Relaxed structures: P63mc ZnO(10-10) on 6H SiC(0001)B

2 cells of ZnO(10-10) on 4 of SiC(0001)B, with [1-213] along [11-20]; the film is strained by +2.4% and −4.9% in the plane and +1.7% along its normal. The learned potential PET-MAD placed the film on the substrate, for up to three pairs of terminations. DFT then relaxed up to 6 Å on each side of the interface, with the rest of the substrate held and the rest of the film rigid, and the same atoms of each slab alone.

The strained slab of P63mc ZnO(10-10) alone (32 O and 32 Zn atoms), relaxed in r2SCAN+rVV10:
64
Lattice="6.1485 0 0 -3.0743 5.3248 0 0 0 34.56" pbc="T T F"
O 1.102 1.734 6.823
O 2.64 4.397 6.823
Zn 2.65 0.844 7.188
Zn -1.961 3.506 7.188
Zn -0.251 0.741 7.718
Zn 1.286 3.404 7.717
O 4.206 1.72 7.865
O -0.405 4.383 7.865
O 0.358 0.386 9.641
O 1.895 3.049 9.641
Zn 3.586 2.073 9.738
Zn -1.025 4.735 9.738
Zn 0.544 2.053 10.647
Zn 2.081 4.716 10.647
O 3.446 0.379 10.691
O -1.165 3.042 10.691
Zn 2.832 0.726 12.512
O 1.124 1.718 12.501
Zn -1.779 3.389 12.512
O 2.662 4.38 12.501
Zn -0.241 0.728 13.511
O 4.197 1.716 13.521
Zn 1.296 3.391 13.511
O -0.414 4.378 13.521
O 0.356 0.386 15.347
O 1.893 3.049 15.347
Zn 3.601 2.058 15.357
Zn -1.011 4.72 15.357
O 3.429 0.385 16.367
Zn 0.528 2.059 16.357
O -1.183 3.047 16.367
Zn 2.065 4.722 16.357
Zn 2.832 0.726 18.203
O 1.124 1.718 18.192
Zn -1.779 3.389 18.203
O 2.662 4.38 18.192
Zn -0.241 0.728 19.202
O 4.197 1.716 19.212
Zn 1.296 3.391 19.202
O -0.414 4.378 19.212
O 0.356 0.386 21.038
Zn 3.601 2.058 21.049
O 1.893 3.049 21.038
Zn -1.011 4.72 21.049
Zn 0.528 2.059 22.048
Zn 2.065 4.722 22.048
O 3.429 0.385 22.058
O -1.183 3.047 22.058
Zn 2.85 0.721 23.913
O 1.143 1.711 23.869
Zn -1.761 3.384 23.913
O 2.68 4.373 23.869
Zn -0.255 0.743 24.821
Zn 1.282 3.405 24.821
O 4.201 1.718 24.919
O -0.41 4.38 24.919
O 0.364 0.39 26.695
O 1.901 3.052 26.695
Zn 3.592 2.072 26.843
Zn -1.02 4.734 26.843
Zn 0.345 2.175 27.371
Zn 1.882 4.838 27.371
O 3.408 0.404 27.737
O -1.203 3.066 27.737

The interface (36 C, 32 O, 36 Si and 32 Zn atoms), relaxed in r2SCAN+rVV10:
136
Lattice="6.1485 0 0 -3.0743 5.3248 0 0 0 57.6" pbc="T T F"
Si 1.538 0.93 6.912
Si 0.037 3.525 6.911
Si 3.036 3.524 6.911
C 0.026 1.786 7.197
C 3.053 1.784 7.193
C -1.538 4.434 7.159
C 1.537 4.404 7.196
Si -0.006 1.771 9.079
Si 3.081 1.769 9.077
Si 1.538 4.443 9.078
Si -1.538 4.436 9.169
C 3.078 0 9.712
C 6.144 0.002 9.712
C 1.538 2.662 9.73
C 4.61 2.658 9.711
Si 0 0 11.617
Si 3.074 0 11.617
Si -1.537 2.662 11.617
Si 1.537 2.662 11.617
C 0 1.775 12.248
C 3.074 1.775 12.248
C -1.537 4.437 12.248
C 1.537 4.437 12.248
Si 0 1.775 14.133
Si 3.074 1.775 14.133
Si -1.537 4.437 14.133
Si 1.537 4.437 14.133
C 1.537 0.887 14.758
C 4.611 0.887 14.758
C 0 3.55 14.758
C 3.074 3.55 14.758
Si 1.537 0.887 16.644
Si 4.611 0.887 16.644
Si 0 3.55 16.644
Si 3.074 3.55 16.644
C 0 0 17.268
C 3.074 0 17.268
C -1.537 2.662 17.268
C 1.537 2.662 17.268
Si 0 0 19.16
Si 3.074 0 19.16
Si -1.537 2.662 19.16
Si 1.537 2.662 19.16
C 1.537 0.887 19.79
C 4.611 0.887 19.79
C 0 3.55 19.79
C 3.074 3.55 19.79
Si 1.537 0.887 21.675
Si 4.611 0.887 21.675
Si 0 3.55 21.675
Si 3.074 3.55 21.675
C 0 1.775 22.301
C 3.074 1.775 22.301
C -1.537 4.437 22.301
C 1.537 4.437 22.301
Si -0.009 1.777 24.188
Si 3.066 1.772 24.201
Si -1.541 4.439 24.197
Si 1.525 4.438 24.202
C 3.063 0.002 24.808
C 6.142 0.01 24.8
C 1.52 2.654 24.82
C 4.609 2.66 24.817
Si 3.051 0.006 26.72
Si 1.533 2.658 26.729
Si 4.578 2.674 26.725
Si 3.065 5.31 26.694
C 1.524 4.437 27.245
C 3.063 1.777 27.311
C -1.559 4.442 27.297
C -0.034 1.762 27.404
Zn 1.646 4.572 29.16
Si -0.024 1.765 29.252
Zn 3.08 1.872 29.291
Zn -1.641 4.491 29.28
O -0.04 3.335 29.847
O 1.312 1.094 29.962
O 4.852 1.032 30.1
O 3.047 3.594 30.427
Zn 1.175 3.189 31.292
Zn 5.119 0.587 32.327
Zn 3.636 3.326 32.392
O 0.467 4.791 32.416
O 1.972 2.308 32.74
O -1.196 2.257 33.341
Zn 2.186 0.524 33.395
O -2.678 5.008 33.378
Zn 0.45 3.213 33.647
O 2.751 0.965 35.285
Zn 4.463 1.948 35.296
O 1.214 3.627 35.285
Zn 2.926 4.61 35.296
O -0.322 0.963 36.305
Zn 1.388 1.95 36.295
O -1.86 3.625 36.305
Zn -0.149 4.612 36.295
Zn 5.232 0.617 38.141
O 1.983 2.296 38.13
Zn 3.695 3.279 38.141
O 0.445 4.958 38.13
Zn 2.157 0.619 39.14
Zn 0.62 3.281 39.14
O -1.091 2.294 39.151
O -2.628 4.957 39.151
O 2.751 0.965 40.976
Zn 4.463 1.948 40.987
O 1.214 3.627 40.976
Zn 2.926 4.61 40.987
O -0.322 0.963 41.996
Zn 1.388 1.95 41.986
O -1.86 3.625 41.996
Zn -0.149 4.612 41.986
Zn 5.232 0.617 43.832
O 1.983 2.296 43.822
Zn 3.695 3.279 43.832
O 0.445 4.958 43.822
Zn 2.157 0.619 44.831
O -1.091 2.294 44.842
Zn 0.62 3.281 44.831
O -2.628 4.957 44.842
O 2.766 0.977 46.653
Zn 4.477 1.961 46.697
O 1.229 3.64 46.653
Zn 2.94 4.624 46.697
Zn 1.369 1.945 47.605
Zn -0.169 4.607 47.605
O -0.322 0.967 47.703
O -1.859 3.629 47.703
O 1.984 2.304 49.479
O 0.447 4.967 49.479
Zn 5.215 0.617 49.626
Zn 3.678 3.279 49.626
Zn 1.965 0.518 50.155
Zn 0.427 3.181 50.155
O -1.118 2.285 50.521
O -2.655 4.948 50.521
